Relaxed surfaces of Cs2Hf2O5 (C2/m)

Miller indices refer to the conventional cell with roughly a = 12.2 Å, b = 4.1 Å, c = 7.6 Å, beta = 100.0°. A slab's termination, or an adsorbate's site, needn't be the most stable one. Unless it was free, the lattice is the bulk crystal's, which may come from another functional.

A (001) slab (4 Cs, 4 Hf and 10 O atoms), relaxed in r2SCAN:
18
Lattice="3.9828 0 0 -1.9914 6.1382 0 0 0 29.338" pbc="T T F"
Cs 1.991 0.2 8.2
O 0 2.257 8.478
Hf 0 2.575 10.31
O 1.991 2.944 10.809
O 0 4.655 10.934
O 0 0.754 11.112
Hf 1.991 4.944 11.564
O 1.991 4.802 13.422
Cs 1.991 1.519 13.674
Cs 0 4.619 15.664
O 0 1.336 15.916
Hf 0 1.195 17.774
O 1.991 5.384 18.226
O 1.991 1.483 18.404
O 0 3.194 18.53
Hf 1.991 3.563 19.028
O 1.991 3.882 20.86
Cs 0 5.938 21.138

A (110) slab (6 Cs, 6 Hf and 15 O atoms), relaxed in r2SCAN:
27
Lattice="6.4531 0 0 -1.2382 7.4892 0 0 0 26.919" pbc="T T F"
Cs 0.572 6.624 8.168
O 2.472 3.461 8.511
O 4.239 6.083 9.101
Hf 4.115 4.229 9.313
O -0.49 3.467 9.444
Hf 1.335 2.95 10.143
O 1.481 1.091 10.246
Cs 4.548 0.757 10.871
O 3.193 3.795 11.003
Cs -0.39 6.348 12.136
O 0.942 3.479 12.19
Hf 2.795 4.229 12.996
O 2.769 6.095 13.007
O 4.605 3.541 13.46
O -0.012 0.988 13.912
Hf -0.038 2.854 13.923
O 1.815 3.604 14.729
Cs 3.146 0.735 14.783
O -0.436 3.288 15.916
Cs 4.662 6.326 16.048
O 1.276 5.992 16.673
Hf 1.422 4.133 16.776
O 3.247 3.616 17.475
Hf 5.095 2.854 17.606
O 4.971 1 17.818
O 0.285 3.622 18.408
Cs 2.184 0.459 18.751

A (100) slab (6 Cs, 6 Hf and 15 O atoms), relaxed in r2SCAN:
27
Lattice="3.9828 0 0 0 7.5909 0 0 0 32.8446" pbc="T T F"
O 0 2.109 8.075
Hf 1.991 1.775 8.668
Cs 0 5.35 9.065
O 1.991 0.014 9.254
O 1.991 2.857 10.302
Cs 0 0.172 11.707
O 1.991 5.544 11.903
Hf 1.991 3.7 12.132
O 0 3.203 12.547
O 1.991 3.303 14.234
Hf 0 2.832 14.671
O 0 0.995 14.986
Cs 1.991 6.35 15.129
O 0 3.795 16.422
Cs 1.991 1.24 17.716
O 0 6.596 17.858
Hf 0 4.759 18.173
O 1.991 4.288 18.611
O 0 4.388 20.297
Hf 1.991 3.89 20.713
O 1.991 2.047 20.941
Cs 0 7.419 21.137
O 1.991 4.733 22.542
O 1.991 7.577 23.591
Cs 0 2.241 23.779
Hf 1.991 5.815 24.176
O 0 5.481 24.77

A (111) slab (8 Cs, 8 Hf and 20 O atoms), relaxed in r2SCAN with the first 16 atoms held:
36
Lattice="6.4531 0 0 -0.0091 8.5723 0 0 0 28.4954" pbc="T T F"
O 1.208 0.878 11.884
Hf 4.034 4.21 12.402
Cs 0.792 6.55 12.507
O 5.834 3.36 12.595
Cs 4.423 0.17 12.683
Hf 1.181 2.511 12.789
O 4.007 5.843 13.307
O 3.093 2.86 13.695
O 0.893 2.009 14.8
O 6.423 7.598 15.189
Hf 2.805 2.358 15.707
Cs 6.016 4.698 15.812
O 4.605 1.508 15.9
Cs 3.185 6.891 15.988
Hf 6.405 0.659 16.094
O 2.778 3.991 16.612
O 3.633 5.529 8.138
O 2.582 2.574 8.723
O 0.681 5.117 8.99
Cs 2.273 8.304 9.03
Hf 5.287 5.874 9.147
Cs 5.784 2.027 9.262
Hf 2.499 4.306 9.368
O 5.282 7.644 9.794
O 4.421 4.667 10.451
O 2.134 3.892 11.459
O 1.852 0.976 17.037
O 6.018 0.201 18.044
O 5.148 5.797 18.702
Hf 1.487 0.562 19.127
Cs 4.655 2.842 19.233
Hf 5.143 7.567 19.349
Cs 1.703 5.137 19.466
O 3.296 8.324 19.505
O 1.404 2.295 19.772
O 0.344 7.912 20.358

A (11-1) slab (6 Cs, 6 Hf and 15 O atoms), relaxed in r2SCAN:
27
Lattice="6.4531 0 0 -2.4672 8.2096 0 0 0 26.4355" pbc="T T F"
O 3.057 7.062 8.61
Cs 4.29 1.358 8.794
O 1.249 4.267 8.804
Hf 2.885 5.316 9.246
O 4.652 4.475 9.683
Hf 0.076 4.457 10.465
Cs 0.812 0.059 10.651
O 1.969 5.483 10.991
O 0.217 2.811 11.324
O 4.018 0.304 11.647
O -0.316 5.848 12.093
Cs 3.187 3.024 12.394
Hf 1.559 6.843 12.492
O 3.376 6.449 13.218
Hf -1.261 6.055 13.943
Cs -0.421 1.665 14.041
O 0.614 7.051 14.343
O -1.252 4.385 14.789
O 2.549 1.878 15.111
O -1.67 7.415 15.444
Cs 1.954 4.63 15.784
Hf 2.69 0.232 15.971
O 4.567 0.214 16.752
Hf 3.867 7.582 17.189
O 1.517 0.422 17.631
Cs 4.929 3.331 17.641
O 3.695 5.836 17.826

A (021) slab (12 Cs, 12 Hf and 30 O atoms), relaxed in r2SCAN with the first 20 atoms held:
54
Lattice="9.126 0 0 2.62 10.4106 0 0 0 27.4118" pbc="T T F"
Cs 2.155 8.365 11.524
Cs 8.722 1.502 12.039
O 7.116 4.485 12.097
Hf 8.631 5.465 12.577
O 3.386 0.248 12.718
O 8.158 7.401 12.744
O 1.183 4.143 12.77
Hf 7.685 9.336 12.91
Cs 4.974 2.888 13.449
O 9.2 10.316 13.39
Cs 5.034 6.436 13.963
O 3.428 9.419 14.021
Hf 4.943 10.399 14.502
O 8.825 5.181 14.642
O 1.85 1.924 14.668
O 6.621 9.077 14.694
Hf 1.377 3.859 14.834
O 2.892 4.839 15.315
Cs 10.412 7.822 15.373
Cs 7.853 0.959 15.887
Cs 0.669 1.733 8.2
O 7.779 5.137 8.523
O 9.112 8.003 8.58
O 4.281 0.535 8.8
O 1.777 4.73 8.87
Hf 9.364 6.013 8.897
Hf 8.505 9.84 9.17
O 7.304 0.607 9.492
Cs 5.806 3.313 9.476
Cs 5.716 7.026 9.865
O 4.29 10.009 10.198
Hf 3.227 0.522 10.6
O 2.729 2.463 10.684
Hf 2.191 4.399 10.87
O 9.677 5.863 10.857
O 7.538 9.524 10.876
O 3.715 5.395 11.281
O 6.293 3.93 16.131
Hf 7.817 4.925 16.541
O 5.09 10.211 16.536
O 9.457 3.462 16.555
O 7.279 6.861 16.727
Hf 6.781 8.803 16.812
O 8.337 9.725 17.214
Cs 4.292 2.298 17.547
Cs 4.202 6.011 17.936
O 2.704 8.717 17.919
Hf 4.123 9.894 18.242
Hf 9.77 3.311 18.514
O 8.231 4.594 18.542
O 5.727 8.789 18.612
O 0.896 1.321 18.832
O 2.229 4.187 18.888
Cs 9.339 7.592 19.212

A (20-1) slab (12 Cs, 12 Hf and 30 O atoms), relaxed in r2SCAN:
54
Lattice="7.9657 0 0 1.9914 8.9061 0 0 0 31.8426" pbc="T T F"
O 7.99 3.528 8.595
Cs 6.022 5.597 8.851
Cs 1.898 5.703 8.949
O 2.053 1.548 9.949
O 5.921 1.575 9.959
Hf 7.981 2.335 10.063
Hf 3.98 2.096 10.289
O 4.081 7.063 10.547
O 7.859 7.085 10.498
O 7.966 0.339 11.171
O 3.968 3.671 11.244
Hf 3.947 8.726 11.367
Hf 8.005 8.737 11.354
O 3.987 0.574 11.539
O 7.995 3.483 11.553
Cs 6 5.476 12.546
Cs 1.98 5.456 12.616
O 3.927 8.396 13.324
O 8.023 8.363 13.301
Cs 7.964 2.116 14.141
Cs 3.979 2.171 14.172
O 5.97 7.196 15.22
Hf 7.962 7.851 15.246
O 1.995 7.219 15.275
Hf 3.986 7.865 15.263
O 2.022 3.985 15.564
O 5.944 3.962 15.562
O 2.022 0.517 16.281
O 5.944 0.494 16.279
Hf 1.995 5.534 16.596
Hf 5.971 5.52 16.58
O 3.987 6.189 16.623
O 7.962 6.166 16.568
Cs 3.987 2.307 17.671
Cs 7.968 2.363 17.702
O 1.934 5.022 18.542
O 6.03 4.989 18.518
Cs 7.978 7.929 19.227
Cs 3.957 7.909 19.297
O 7.936 0.996 20.29
O 3.979 3.905 20.303
Hf 1.952 4.648 20.489
Hf 6.01 4.659 20.475
O 3.997 0.808 20.598
O 7.965 4.139 20.672
O 2.098 6.3 21.345
O 5.877 6.322 21.295
Hf 3.986 2.383 21.554
Hf 7.951 2.144 21.78
O 2.044 2.904 21.884
O 5.913 2.93 21.894
Cs 8.059 7.682 22.893
Cs 3.935 7.788 22.992
O 7.941 0.951 23.248

A (11-2) slab (8 Cs, 8 Hf and 20 O atoms), relaxed in r2SCAN:
36
Lattice="6.4531 0 0 2.7568 10.3639 0 0 0 28.9165" pbc="T T F"
O 8.198 8.89 8.18
Cs 3.61 0.492 8.327
Hf 8.232 7.893 9.738
O 6.723 6.623 9.971
O 3.593 7.328 10.419
Cs 2.919 4.27 10.745
O 4.102 1.665 11.033
O 7.173 8.967 11.034
Hf 5.404 7.61 11.237
Hf 4.064 0.232 12.252
O 4.991 9.444 12.308
O 5.474 6.425 12.675
Cs 5.939 3.484 12.834
O 5.812 0.006 13.197
Cs 1.983 6.952 13.441
O 2.752 4.078 13.634
O 3.099 0.996 13.921
Hf 3.983 10.323 13.923
O 0.905 1.754 14.995
Hf 2.778 2.791 14.993
O 4.009 9.036 15.283
Cs 4.778 6.162 15.476
O 4.645 2.744 15.72
Cs 7.275 9.63 16.082
O 7.74 6.689 16.242
O 1.77 3.67 16.608
Hf 6.393 2.518 16.664
Hf 7.81 5.505 17.679
O 6.355 1.085 17.883
O 6.04 4.148 17.882
Cs 3.842 8.845 18.171
O 3.168 5.787 18.498
O 6.491 6.491 18.945
Hf 4.982 5.222 19.178
Cs 6.847 2.258 20.59
O 5.016 4.224 20.736
